Relaxed point defects in Ag2GaAlSe4 (I-4)

Each is one defect in a periodic cell, named by the atoms that it adds and removes. Nearby atoms may have rearranged, and its site needn't be the most stable one. Unless it was free, the lattice is the bulk crystal's, which may come from another functional.

Al in place of one Se atom (Ag12Al7Ga6Se23, charge -1), relaxed in r2SCAN+rVV10:
48
Lattice="-8.9768 2.9923 -5.4428 -2.9923 8.9768 5.4428 2.9923 8.9768 -5.4428" pbc="T T T"
Ag -6.116 8.884 -8.185
Al -3.014 11.899 -8.181
Ag -6.008 15.073 -7.949
Se -4.57 10.613 -6.943
Se -7.588 7.263 -6.772
Se -7.513 13.205 -6.804
Ag -8.913 14.994 -5.484
Ag -3.216 9.098 -5.361
Ga -5.939 11.945 -5.353
Ga -5.954 17.905 -5.443
Ga -6.118 5.963 -5.349
Ag -2.635 14.394 -5.012
Se -1.24 10.397 -4.177
Se 1.308 7.496 -4.091
Se -7.373 10.345 -4.084
Se -4.791 7.478 -4.024
Se -7.304 16.5 -4.046
Se -7.378 4.486 -3.939
Al -4.706 13.496 -3.949
Ag -2.674 12.293 -3.153
Ag -2.957 6.052 -2.82
Ag -8.931 12.015 -2.767
Al -6.064 8.964 -2.658
Al 0.023 8.983 -2.745
Ag -3.067 17.908 -2.741
Al -6.045 15.05 -2.573
Se -4.395 10.399 -1.626
Se -4.361 4.209 -1.541
Se -1.428 1.611 -1.43
Se -1.508 7.712 -1.414
Se -10.401 10.251 -1.426
Se -7.593 13.732 -1.286
Se -1.44 13.761 -1.312
Se -4.583 16.412 -1.209
Se -7.304 7.566 -1.126
Ag -5.94 11.956 -0.17
Ga -2.93 2.929 -0.083
Ga -3.003 9.088 -0.106
Ag -0.147 5.957 0.016
Ag -11.869 11.92 -0.008
Ga -3.032 15.03 -0.013
Se -4.271 7.544 1.295
Se -7.657 10.511 1.288
Se -1.672 10.517 1.313
Se -4.293 13.444 1.309
Se -1.742 4.438 1.41
Al -2.999 6.045 2.684
Al -2.998 11.96 2.672

Al in place of one Se atom (Ag12Al7Ga6Se23, charge -3), loosely relaxed in r2SCAN+rVV10:
48
Lattice="-8.9768 2.9923 -5.4428 -2.9923 8.9768 5.4428 2.9923 8.9768 -5.4428" pbc="T T T"
Ag -6.14 8.887 -8.093
Ag -6.018 14.982 -7.941
Se -4.49 10.648 -6.992
Se -7.734 7.319 -6.78
Se -7.505 13.17 -6.744
Ga -0.079 11.923 -5.483
Ga -6.166 6.006 -5.441
Ag -3.246 9.009 -5.386
Ga -5.626 12.166 -5.326
Ag -8.795 14.813 -5.169
Ag -3.65 14.425 -4.674
Se -7.271 10.298 -4.161
Se 1.306 7.498 -4.072
Se -1.288 10.334 -4.132
Se -7.232 16.665 -4.056
Se -7.389 4.474 -4.003
Se -4.801 7.426 -4.002
Ag -2.481 12.383 -3.052
Al -4.873 12.797 -3.115
Al -5.718 15.108 -2.981
Al -5.943 2.952 -2.813
Ag -3.086 5.871 -2.694
Al -6.067 8.939 -2.661
Al 0.016 8.954 -2.687
Ag -8.636 12.014 -2.738
Al -0.036 14.942 -2.655
Se -10.415 10.358 -1.513
Se -7.6 14.033 -1.479
Se -1.55 1.688 -1.449
Se -1.506 7.603 -1.415
Se -4.384 10.16 -1.436
Se -4.645 4.292 -1.284
Se -4.512 16.43 -1.285
Se -7.404 7.604 -1.184
Se -1.3 13.701 -1.06
Ag -5.887 12.203 -0.644
Ga -8.94 9.079 -0.072
Ga -3.056 8.829 0.032
Ga -3.037 15.027 -0.022
Ag -0.2 5.976 0.195
Se -7.535 10.668 1.137
Se -4.383 7.242 1.305
Se -4.364 13.444 1.267
Se -1.743 10.377 1.428
Se -1.798 4.372 1.468
Ag -6.011 8.947 2.56
Al -3.055 11.962 2.629
Ag -2.99 8.967 5.386

Al in place of one Se atom (Ag12Al7Ga6Se23, charge +2, atomic moments summing to 0.6 μB), loosely relaxed in r2SCAN+rVV10:
48
Lattice="-8.9768 2.9923 -5.4428 -2.9923 8.9768 5.4428 2.9923 8.9768 -5.4428" pbc="T T T"
Ag -6.046 11.921 -10.766
Al -3.088 11.792 -8.372
Ag -6.172 14.909 -8.098
Se -4.601 10.556 -7.001
Se -7.52 7.355 -6.707
Se -7.708 13.357 -6.7
Ag -3.046 9.144 -5.448
Ga -6.062 6.002 -5.345
Ag -8.984 9.098 -5.337
Ga 0.092 11.872 -5.317
Ga -6.047 12.353 -5.298
Al -3.578 12.127 -5.171
Se -6.97 16.167 -4.348
Se -4.661 7.506 -4.054
Se -7.226 10.591 -4.084
Se -7.353 4.5 -3.998
Se -1.179 10.312 -4.008
Se 1.413 7.329 -3.896
Ag -8.823 17.34 -2.974
Al -5.965 9.067 -2.779
Ag -9.048 11.906 -2.752
Ag -2.937 11.932 -2.759
Al -0.075 14.998 -2.708
Al 0.055 8.814 -2.591
Ag -3.214 5.965 -2.49
Al -6.333 15.535 -2.208
Se -7.476 7.679 -1.546
Se -4.495 10.352 -1.376
Se -7.557 13.73 -1.365
Se -1.688 13.764 -1.423
Se -1.471 1.675 -1.323
Se -1.584 7.664 -1.299
Se -10.536 10.263 -1.33
Se -4.406 16.403 -1.285
Se -4.724 3.986 -1.228
Ag -5.494 6.357 -0.519
Ga -8.881 9.011 -0.127
Ag -5.874 12.161 -0.084
Ga -2.993 9.091 0.041
Ag -0.258 12.212 0.06
Ga -3.05 14.988 0.173
Se -7.59 10.535 1.185
Se -1.747 4.553 1.388
Se -4.312 7.581 1.41
Se -1.71 10.56 1.454
Se -4.397 13.535 1.548
Ag -6.018 9.115 2.681
Al -3.016 12.026 2.81

Al in place of one Se atom (Ag12Al7Ga6Se23, charge -2, atomic moments summing to 0.4 μB), relaxed in r2SCAN+rVV10:
48
Lattice="-8.9768 2.9923 -5.4428 -2.9923 8.9768 5.4428 2.9923 8.9768 -5.4428" pbc="T T T"
Ag -6.168 8.921 -8.151
Al -2.994 11.9 -8.195
Ag -5.984 15.079 -7.928
Se -4.546 10.618 -6.961
Se -7.501 13.186 -6.852
Se -7.62 7.271 -6.766
Ga -6.128 5.979 -5.351
Ag -3.221 9.063 -5.383
Ga -5.875 12.006 -5.368
Ag -8.812 14.916 -5.406
Ag -2.651 14.339 -4.988
Se -7.375 10.377 -4.152
Se -1.266 10.392 -4.184
Se 1.296 7.501 -4.122
Se -4.821 7.506 -4.016
Se -7.317 16.571 -4.015
Se -7.376 4.479 -3.944
Al -4.668 13.44 -3.88
Ag -2.703 12.23 -3.033
Ag -2.981 6.074 -2.826
Al 0.004 8.977 -2.768
Ag -8.874 12.031 -2.765
Al -6.09 9.037 -2.678
Al -6.007 15.054 -2.655
Ag -3.066 17.911 -2.748
Se -4.388 10.4 -1.602
Se -4.36 4.215 -1.539
Se -1.435 1.623 -1.432
Se -1.509 7.709 -1.42
Se -10.398 10.263 -1.449
Se -7.592 13.804 -1.31
Se -7.305 7.623 -1.16
Se -1.383 13.703 -1.237
Se -4.569 16.394 -1.223
Ag -5.956 12.006 -0.241
Ga -2.95 2.923 -0.07
Ga -3.057 9.04 -0.082
Ag -0.175 5.963 0.034
Ga -8.949 8.943 -0.014
Ag -11.867 11.923 -0.025
Ga -3.024 14.997 -0.037
Se -4.296 7.474 1.331
Se -7.636 10.529 1.262
Se -1.683 10.496 1.321
Se -4.306 13.448 1.311
Se -1.747 4.419 1.421
Al -3.016 6.004 2.718
Al -2.997 11.958 2.656

Al in place of one Ag atom (Ag11Al7Ga6Se24, charge +2), loosely relaxed in r2SCAN+rVV10:
48
Lattice="-8.9768 2.9923 -5.4428 -2.9923 8.9768 5.4428 2.9923 8.9768 -5.4428" pbc="T T T"
Ag -6.015 9.003 -8.17
Al -3.015 11.866 -8.12
Se -7.51 7.301 -6.831
Se -4.502 10.623 -6.755
Se -7.453 13.292 -6.811
Ga -6.002 5.986 -5.533
Ag -3.062 8.88 -5.366
Ag -8.976 9.013 -5.431
Ga -5.996 11.971 -5.412
Ga -0.041 11.974 -5.376
Ag -8.943 14.965 -5.426
Ga -5.974 17.955 -5.358
Se -7.389 4.337 -4.164
Se 1.416 7.619 -4.183
Se -1.329 10.441 -4.084
Se -7.314 10.484 -4.053
Se -4.68 13.493 -4.09
Se -4.789 7.4 -4.021
Se -7.301 16.469 -4.036
Ag -8.973 5.978 -2.761
Ag -2.999 5.983 -2.733
Al -6.029 8.985 -2.719
Al 0.026 9.051 -2.71
Ag -8.984 11.976 -2.677
Ag -3.028 11.968 -2.735
Al -5.975 14.959 -2.725
Ag -2.975 17.943 -2.7
Se -4.479 4.247 -1.415
Se -7.56 7.709 -1.391
Se -1.448 7.667 -1.445
Se -4.505 10.265 -1.389
Se -7.453 13.647 -1.359
Se -1.464 13.633 -1.401
Se -4.495 16.271 -1.352
Se -1.358 1.602 -1.288
Se -10.616 10.381 -1.284
Ag -5.997 5.986 -0.058
Ga -2.968 8.965 -0.076
Ga -2.966 14.934 -0.085
Ag -5.899 12.007 0.028
Se -4.31 7.494 1.302
Se -1.654 10.439 1.323
Se -1.692 4.523 1.369
Se -7.637 10.498 1.373
Se -4.214 13.494 1.408
Al -3.067 6.005 2.663
Al -2.901 11.939 2.658
Al -2.992 8.981 5.429

Al in place of one Ag atom (Ag11Al7Ga6Se24, charge +1, atomic moments summing to 0.6 μB), relaxed in r2SCAN+rVV10:
48
Lattice="-8.9768 2.9923 -5.4428 -2.9923 8.9768 5.4428 2.9923 8.9768 -5.4428" pbc="T T T"
Ag -5.998 9.026 -8.181
Al -3.039 11.902 -8.147
Se -7.498 7.296 -6.848
Se -4.493 10.64 -6.75
Se -7.459 13.285 -6.801
Ga -6.021 5.965 -5.521
Ag -3.028 14.967 -5.453
Ag -3.016 8.908 -5.365
Ag -8.979 8.984 -5.427
Ga -5.999 11.967 -5.404
Ag -8.924 14.986 -5.415
Ga -5.919 17.9 -5.401
Se -7.427 4.324 -4.197
Se 1.419 7.642 -4.178
Se -4.767 7.415 -4.068
Se -1.313 10.478 -4.079
Se -4.696 13.479 -4.052
Se -7.314 10.469 -4.045
Se -7.274 16.462 -4.016
Ag -8.999 5.972 -2.788
Ag -2.994 5.979 -2.753
Al -6.011 8.961 -2.727
Al 0.014 9.054 -2.718
Ag -9.011 11.959 -2.676
Ag -3.011 11.973 -2.72
Al -5.991 14.947 -2.693
Ag -2.945 17.958 -2.669
Se -4.588 4.343 -1.441
Se -7.493 7.634 -1.413
Se -1.446 7.659 -1.438
Se -4.507 10.255 -1.385
Se -1.455 13.649 -1.386
Se -4.488 16.263 -1.351
Se -1.403 1.667 -1.27
Se -7.466 13.621 -1.342
Se -10.536 10.309 -1.249
Ga -2.969 8.955 -0.067
Ga -2.952 14.951 -0.061
Ga -3.073 3.075 -0.018
Ag -5.925 11.969 0.054
Se -4.3 7.493 1.325
Se -1.654 10.451 1.313
Se -1.72 4.544 1.386
Se -7.651 10.47 1.412
Se -4.215 13.48 1.395
Al -3.032 6.03 2.701
Al -2.925 11.923 2.675
Al -2.997 8.966 5.281

One interstitial Ag atom (Ag25Al12Ga12Se48, charge +1), relaxed in r2SCAN+rVV10:
97
Lattice="-5.9846 5.9846 -10.8856 -8.9768 -8.9768 -5.4428 -8.9768 8.9768 5.4428" pbc="T T T"
Se -13.257 -1.502 -14.941
Ag -14.965 -0.003 -13.601
Se -13.464 1.698 -12.272
Se -19.392 1.703 -12.215
Se -13.285 -4.223 -12.067
Ag -17.915 -0.035 -10.869
Ag -12.016 -0.018 -10.899
Ga -20.915 3.018 -10.905
Ga -14.971 2.977 -10.896
Ga -9.086 3.01 -10.939
Ag -17.943 5.987 -10.867
Ga -14.953 -2.978 -10.831
Ag -11.979 6.001 -10.84
Se -7.741 4.509 -9.551
Se -10.262 -4.49 -9.471
Se -13.672 -1.471 -9.467
Se -16.259 1.488 -9.504
Se -10.336 1.488 -9.51
Se -19.647 4.502 -9.495
Se -13.682 4.473 -9.53
Se -16.256 7.484 -9.497
Se -10.256 7.477 -9.499
Ag -17.947 3.001 -8.167
Ag -5.766 3.435 -8.178
Al -20.914 6.019 -8.152
Al -14.967 5.961 -8.189
Ag -17.94 8.993 -8.162
Ag -11.901 9.118 -8.23
Ag -11.993 -3.004 -8.144
Al -14.973 0.016 -8.131
Al -9.074 -0.009 -8.107
Ag -12.005 3.016 -8.14
Al -8.979 5.999 -8.13
Se -13.283 7.182 -6.997
Se -10.428 -7.292 -6.786
Se -16.442 -1.312 -6.793
Se -10.502 -1.323 -6.764
Se -13.477 1.305 -6.789
Se -7.482 1.312 -6.848
Se -10.419 4.641 -6.804
Se -16.435 4.69 -6.798
Se -19.431 7.314 -6.809
Se -7.451 7.26 -6.81
Se -16.444 10.656 -6.752
Ga -5.965 -0.014 -5.456
Ga -17.981 5.954 -5.463
Ga -11.937 -5.998 -5.431
Ag -14.94 -3.008 -5.435
Ag -8.965 -3.026 -5.44
Ga -11.995 0.006 -5.412
Ag -14.97 2.987 -5.417
Ag -8.951 2.978 -5.404
Ga -11.916 5.928 -5.439
Ag -14.68 8.476 -5.374
Ag -14.929 14.93 -5.405
Se -10.666 -4.483 -4.058
Se -7.298 -1.489 -4.1
Se -16.658 1.493 -4.059
Se -10.675 1.505 -4.063
Se -4.707 1.482 -4.056
Se -13.262 4.481 -4.073
Se -7.267 4.472 -4.05
Se -10.663 7.472 -4.077
Ag -15.992 10.432 -4.074
Se -13.215 10.463 -4.064
Se -13.277 -1.508 -4.048
Se -16.73 7.474 -4.032
Ag -14.953 6.001 -2.759
Al -11.95 -2.979 -2.715
Al -6.014 -2.986 -2.746
Ag -14.948 0.019 -2.713
Ag -8.971 0.01 -2.716
Ag -2.966 0.028 -2.707
Al -17.929 2.985 -2.698
Al -11.965 2.998 -2.71
Al -5.982 2.982 -2.695
Ag -8.962 5.983 -2.713
Al -11.934 8.951 -2.697
Se -10.471 -1.683 -1.366
Se -4.542 -1.65 -1.408
Se -13.444 1.698 -1.356
Se -7.475 1.692 -1.353
Se -16.431 4.291 -1.378
Se -10.475 4.295 -1.369
Se -4.482 4.261 -1.351
Se -13.448 7.667 -1.379
Se -10.441 10.249 -1.376
Ga -14.949 2.992 0.006
Ga -8.983 2.99 0
Ag -11.97 5.972 0.01
Ga -8.962 8.949 0.023
Ag -11.869 11.847 0.122
Se -13.664 4.496 1.389
Se -7.709 4.512 1.371
Se -10.284 7.461 1.395
Al -8.977 5.989 2.745
Se -7.475 7.284 4.072

One Ag vacancy (Ag23Al12Ga12Se48, charge -1), relaxed in r2SCAN+rVV10:
95
Lattice="-5.9846 5.9846 -10.8856 -8.9768 -8.9768 -5.4428 -8.9768 8.9768 5.4428" pbc="T T T"
Ag -14.879 -2.895 -16.206
Se -13.341 -1.351 -14.765
Se -16.31 -1.624 -12.449
Se -13.613 1.629 -12.448
Se -13.441 -4.294 -12.249
Se -19.421 1.703 -12.234
Ga -14.988 -2.95 -10.959
Ag -12.077 0.097 -10.995
Ga -14.939 2.953 -10.962
Ga -20.932 3.002 -10.891
Ga -8.985 2.999 -10.872
Ag -17.958 5.993 -10.879
Ag -11.977 5.985 -10.882
Se -10.266 -4.505 -9.499
Se -13.661 -1.489 -9.536
Se -16.265 1.487 -9.543
Se -10.293 1.457 -9.543
Se -19.667 4.516 -9.504
Se -13.678 4.47 -9.539
Se -7.692 4.512 -9.525
Se -16.254 7.486 -9.504
Se -10.28 7.46 -9.514
Ag -11.977 -2.981 -8.173
Al -14.96 0.004 -8.197
Al -8.995 -0.008 -8.162
Ag -17.948 2.991 -8.191
Ag -11.959 2.993 -8.183
Ag -5.986 3.013 -8.174
Al -20.985 6.025 -8.188
Al -14.959 5.966 -8.181
Al -8.941 6.023 -8.133
Ag -17.977 8.974 -8.146
Ag -11.949 8.983 -8.143
Se -10.47 -7.284 -6.781
Se -16.442 -1.288 -6.82
Se -10.456 -1.312 -6.784
Se -13.475 1.294 -6.823
Se -7.491 1.298 -6.83
Se -16.455 4.688 -6.817
Se -10.451 4.693 -6.818
Se -19.481 7.281 -6.79
Se -13.476 7.265 -6.821
Se -16.456 10.68 -6.811
Ag -8.88 8.878 -5.554
Ga -11.934 -5.951 -5.367
Ga -17.942 0.009 -5.444
Ga -11.98 -0.008 -5.441
Ga -5.994 -0.004 -5.446
Ag -14.96 2.995 -5.438
Ag -8.972 2.99 -5.43
Ag -2.991 2.986 -5.433
Ga -17.971 5.984 -5.446
Ga -11.957 5.98 -5.446
Ag -14.971 8.969 -5.443
Ag -9.077 -3.081 -5.329
Se -13.264 -1.515 -4.064
Se -7.283 -1.519 -4.093
Se -16.659 1.511 -4.058
Se -10.693 1.507 -4.062
Se -4.696 1.499 -4.065
Se -13.262 4.49 -4.061
Se -7.259 4.502 -4.089
Se -16.667 7.478 -4.063
Se -10.654 7.505 -4.104
Se -13.261 10.47 -4.078
Se -10.609 -4.627 -3.88
Al -11.935 -3.022 -2.746
Al -6.025 -3.025 -2.695
Ag -14.968 -0.01 -2.707
Ag -8.964 -0.004 -2.731
Ag -2.996 0.009 -2.69
Al -17.957 2.991 -2.683
Al -11.989 2.989 -2.698
Al -5.969 3.018 -2.72
Ag -14.978 5.976 -2.696
Ag -8.97 5.991 -2.737
Al -11.957 8.979 -2.738
Se -10.494 -1.682 -1.37
Se -4.514 -1.715 -1.37
Se -7.472 1.717 -1.379
Se -10.478 4.297 -1.375
Se -4.468 4.286 -1.353
Se -13.449 7.692 -1.382
Se -10.474 10.274 -1.377
Se -13.489 1.708 -1.343
Se -16.475 4.297 -1.34
Ga -8.973 3.005 0.006
Ag -11.968 5.995 0.012
Ag -5.984 5.979 -0.005
Ga -15.01 2.967 0.074
Se -13.664 4.512 1.37
Se -7.681 4.505 1.393
Se -10.267 7.489 1.38
Al -8.976 6.003 2.742
Se -7.511 7.303 4.114
